Relaxed crystal structures

WN2 (P6422), relaxed in HSE06:
{"group": "P6_422", "cell": {"a": 5.797, "c": 6.379}, "sites": [["W", "3c", 0.5, 0, 0], ["N", "6j", 0.2119, 0.4238, 0.5]]}

WN2 (P63/mmc), relaxed in HSE06:
{"group": "P6_3/mmc", "cell": {"a": 2.902, "c": 7.707}, "sites": [["W", "2d", "1/3", "2/3", 0.75], ["N", "4e", 0, 0, 0.0903]]}

WPN (P63mc), relaxed in HSE06:
{"group": "P6_3mc", "cell": {"a": 3.098, "c": 8.774}, "sites": [["W", "2b", "1/3", "2/3", 0.25], ["N", "2a", 0, 0, 0.1142], ["P", "2a", 0, 0, 0.425]]}

WPN (Pnma), relaxed in HSE06:
{"group": "Pnma", "cell": {"a": 8.793, "b": 3.073, "c": 5.425}, "sites": [["W", "4c", 0.2476, 0.25, 0.5868], ["N", "4c", 0.1225, 0.25, 0.2586], ["P", "4c", 0.4312, 0.25, 0.2537]]}

WPN (P3m1), relaxed in HSE06:
{"group": "P3m1", "cell": {"a": 3.087, "c": 4.412}, "sites": [["W", "1b", "1/3", "2/3", 0.5], ["N", "1a", 0, 0, 0.2278], ["P", "1a", 0, 0, 0.8494]]}

WPN (P-6m2), relaxed in HSE06:
{"group": "P-6m2", "cell": {"a": 3.082, "c": 8.866}, "sites": [["W", "1c", "1/3", "2/3", 0], ["W", "1f", "2/3", "1/3", 0.5], ["N", "2g", 0, 0, 0.1336], ["P", "2g", 0, 0, 0.3258]]}

WCS (P63mc), relaxed in HSE06:
{"group": "P6_3mc", "cell": {"a": 3.129, "c": 8.832}, "sites": [["W", "2b", "1/3", "2/3", 0.25], ["C", "2a", 0, 0, 0.1174], ["S", "2a", 0, 0, 0.4223]]}

WP (Pnma), relaxed in HSE06:
{"group": "Pnma", "cell": {"a": 5.716, "b": 3.237, "c": 6.195}, "sites": [["W", "4c", 0.014, 0.25, 0.1871], ["P", "4c", 0.1831, 0.25, 0.5664]]}

WMoP2N2 (Pmc21), relaxed in HSE06:
{"group": "Pmc2_1", "cell": {"a": 3.091, "b": 5.355, "c": 8.755}, "sites": [["W", "2a", 0, 0.3329, 0.25], ["Mo", "2b", 0.5, 0.8334, 0.2499], ["N", "2a", 0, 0.0042, 0.1141], ["N", "2b", 0.5, 0.4956, 0.1147], ["P", "2a", 0, -0.0025, 0.4253], ["P", "2b", 0.5, 0.5024, 0.4255]]}
